Relaxed surfaces of Lu2BiBa3Li3O9 (C2221)

Miller indices refer to the conventional cell with roughly a = 10.6 Å, b = 11.6 Å, c = 8.7 Å. A slab's termination, or an adsorbate's site, needn't be the most stable one. Unless it was free, the lattice is the bulk crystal's, which may come from another functional.

A (110) slab (12 Ba, 4 Bi, 12 Li, 8 Lu and 36 O atoms), relaxed in r2SCAN:
72
Lattice="7.8084 0 0 0 8.6707 0 0 0 30.8625" pbc="T T F"
Li 4.095 6.385 8.029
Ba 0.783 6.779 8.487
O 5.978 6.399 8.593
O 3.415 4.842 8.737
O 3.346 7.974 8.733
Bi 5.368 0.045 8.879
Ba 2.188 2.534 9.218
Lu 5.482 4.335 9.211
O 0.133 0.469 9.406
O 7.648 3.851 9.391
O 5.012 2.216 9.513
Li 7.033 2.108 9.831
Li 6.369 6.554 10.514
Ba 3.21 6.472 10.973
O 5.599 8.22 10.994
O 0.441 6.52 11.124
O 5.611 4.94 11.227
Lu 0.102 0.052 11.524
Lu 0.01 4.307 11.539
O 2.13 3.72 11.675
O 2.193 0.522 11.993
O 7.356 2.157 11.976
Ba 4.528 2.034 12.056
Li 1.471 2.167 12.515
Li 0.861 6.504 13.074
Ba 5.608 6.472 13.572
O 0.072 4.903 13.719
O 2.841 6.559 13.715
O 0.128 8.098 13.752
Bi 2.379 4.324 14.147
Lu 2.277 8.645 14.144
O 4.501 0.53 14.462
O 4.67 3.721 14.542
O 1.847 2.074 14.623
Ba 6.919 2.162 14.655
Li 3.8 2.152 15.171
Li 3.242 6.488 15.692
O 5.196 6.41 16.239
Ba 0.124 6.497 16.207
O 2.373 8.056 16.321
O 2.542 4.866 16.401
Lu 4.766 4.31 16.719
Bi 4.664 8.66 16.715
O 6.97 0.567 17.144
O 4.202 2.224 17.148
O 6.914 3.762 17.11
Ba 1.435 2.137 17.29
Li 6.181 2.169 17.789
Li 5.572 6.503 18.348
Ba 2.514 6.369 18.807
O 4.85 4.857 18.869
O 7.495 6.492 18.887
O 4.912 8.056 19.187
Lu 6.941 4.387 19.338
Lu 7.033 8.642 19.323
O 1.432 0.605 19.635
O 6.602 2.185 19.738
Ba 3.832 2.137 19.889
O 1.443 3.884 19.869
Li 0.674 2.219 20.348
Li 0.009 6.443 21.032
O 2.031 6.551 21.349
O 6.91 4.805 21.457
O 7.204 8.186 21.471
Ba 4.855 6.869 21.644
Lu 1.56 0 21.652
Bi 1.675 4.38 21.984
O 3.628 0.506 22.125
O 3.697 3.639 22.129
O 1.065 2.064 22.269
Ba 6.26 2.443 22.375
Li 2.948 2.05 22.834

A (110) slab (18 Ba, 6 Bi, 18 Li, 12 Lu and 54 O atoms), relaxed in r2SCAN with the first 44 atoms held:
108
Lattice="7.8084 0 0 0 8.6707 0 0 0 38.6333" pbc="T T F"
O 1.834 2.092 14.586
O 4.648 3.736 14.569
Ba 6.917 2.187 14.703
Li 3.786 2.168 15.192
Li 3.257 6.503 15.671
Ba 0.125 6.523 16.16
O 5.209 6.427 16.277
O 2.395 8.072 16.293
O 2.553 4.934 16.468
Bi 4.696 0 16.727
Lu 4.719 4.335 16.752
O 6.882 3.77 17.116
O 6.993 0.575 17.156
O 4.197 2.243 17.194
Ba 1.441 2.168 17.317
Li 6.162 2.166 17.797
Li 5.616 6.504 18.291
Ba 2.463 6.483 18.739
O 4.868 4.9 18.941
O 7.51 6.503 18.893
O 4.897 8.096 19.055
Lu 7.065 0 19.341
Lu 7.02 4.335 19.292
O 1.38 3.76 19.578
O 1.409 0.565 19.692
O 6.576 2.168 19.74
Ba 3.813 2.148 19.894
Li 0.661 2.169 20.342
Li 0.115 6.502 20.837
Ba 4.836 6.503 21.317
O 2.08 6.579 21.44
O 7.093 4.91 21.477
O 7.203 8.106 21.518
Lu 1.558 0 21.881
Bi 1.581 4.335 21.906
O 3.724 0.599 22.166
O 3.882 3.736 22.34
O 1.068 2.092 22.356
Ba 6.151 2.187 22.474
Li 3.02 2.168 22.962
Li 2.491 6.503 23.442
Ba 7.168 6.523 23.93
O 4.443 6.427 24.048
O 1.629 8.072 24.064
Li 4.086 6.399 8.042
Ba 0.773 6.781 8.497
O 5.969 6.408 8.598
O 3.34 7.999 8.731
O 3.404 4.854 8.764
Bi 5.366 0.066 8.88
Lu 5.474 4.35 9.225
Ba 2.185 2.52 9.256
O 0.125 0.491 9.41
O 7.648 3.87 9.412
O 5.009 2.229 9.515
Li 7.028 2.129 9.837
Li 6.363 6.573 10.517
Ba 3.205 6.508 10.975
O 5.594 8.236 10.994
O 0.432 6.539 11.128
O 5.607 4.962 11.24
Lu 0.092 0.074 11.531
Lu 7.802 4.329 11.559
O 2.132 3.761 11.753
O 2.183 0.548 11.971
O 7.352 2.18 11.987
Ba 4.538 2.056 12.08
Li 1.457 2.18 12.538
Li 0.861 6.527 13.068
Ba 5.599 6.514 13.566
O 0.052 4.938 13.73
O 2.845 6.575 13.698
O 0.128 8.113 13.753
Lu 2.299 0 14.129
Bi 2.367 4.338 14.138
O 4.491 0.57 14.394
O 1.786 4.905 24.239
Bi 3.91 0.003 24.495
Lu 3.978 4.335 24.505
O 6.225 0.602 24.903
O 3.432 2.24 24.935
O 6.149 3.777 24.88
Ba 0.678 2.178 25.067
Li 5.416 2.192 25.565
Li 4.819 6.515 26.095
Ba 1.739 6.391 26.553
O 6.734 6.515 26.647
O 4.094 4.883 26.662
O 4.145 8.096 26.88
Lu 6.185 4.409 27.102
Lu 6.283 8.664 27.074
O 0.67 0.626 27.393
O 5.845 2.204 27.505
O 0.683 3.901 27.64
Ba 3.072 2.173 27.659
Li 7.722 2.237 28.116
Li 7.058 6.464 28.797
O 1.268 6.565 29.118
O 6.152 4.827 29.224
O 6.438 8.205 29.222
Lu 0.803 0.015 29.409
Ba 4.092 6.856 29.377
Bi 0.911 4.402 29.754
O 2.873 0.519 29.869
O 2.937 3.663 29.902
O 0.307 2.073 30.035
Ba 5.504 2.446 30.136
Li 2.191 2.063 30.591
